Relaxed crystal structures

Li2RhCu (P-6m2), relaxed in r2SCAN:
{"group": "P-6m2", "cell": {"a": 2.633, "c": 8.606}, "sites": [["Rh", "1a", 0, 0, 0], ["Cu", "1b", 0, 0, 0.5], ["Li", "2h", "1/3", "2/3", 0.2446]]}

Li2IrCu (P-6m2), relaxed in r2SCAN:
{"group": "P-6m2", "cell": {"a": 2.638, "c": 8.668}, "sites": [["Ir", "1a", 0, 0, 0], ["Cu", "1b", 0, 0, 0.5], ["Li", "2h", "1/3", "2/3", 0.2462]]}

Li2RhCu (R-3m), relaxed in r2SCAN:
{"group": "R-3m", "cell": {"a": 2.633, "c": 25.889}, "sites": [["Rh", "3a", 0, 0, 0], ["Cu", "3b", 0, 0, 0.5], ["Li", "6c", 0, 0, 0.2519]]}

Li2RhCu (Pmmm), relaxed in r2SCAN:
{"group": "Pmmm", "cell": {"a": 2.916, "b": 4.131, "c": 4.158}, "sites": [["Li", "1a", 0, 0, 0], ["Li", "1d", 0.5, 0, 0.5], ["Rh", "1f", 0.5, 0.5, 0], ["Cu", "1g", 0, 0.5, 0.5]]}

Li2RuZn (Pmmm), relaxed in r2SCAN:
{"group": "Pmmm", "cell": {"a": 2.677, "b": 4.523, "c": 4.431}, "sites": [["Li", "1a", 0, 0, 0], ["Li", "1d", 0.5, 0, 0.5], ["Ru", "1f", 0.5, 0.5, 0], ["Zn", "1g", 0, 0.5, 0.5]]}

Li2IrCu (Pmmm), relaxed in r2SCAN:
{"group": "Pmmm", "cell": {"a": 2.724, "b": 4.295, "c": 4.313}, "sites": [["Li", "1a", 0, 0, 0], ["Li", "1d", 0.5, 0, 0.5], ["Ir", "1f", 0.5, 0.5, 0], ["Cu", "1g", 0, 0.5, 0.5]]}

Li2PdPt (P-3m1), relaxed in r2SCAN:
{"group": "P-3m1", "cell": {"a": 2.752, "c": 8.306}, "sites": [["Pd", "1a", 0, 0, 0], ["Pt", "1b", 0, 0, 0.5], ["Li", "2d", "1/3", "2/3", 0.2498]]}
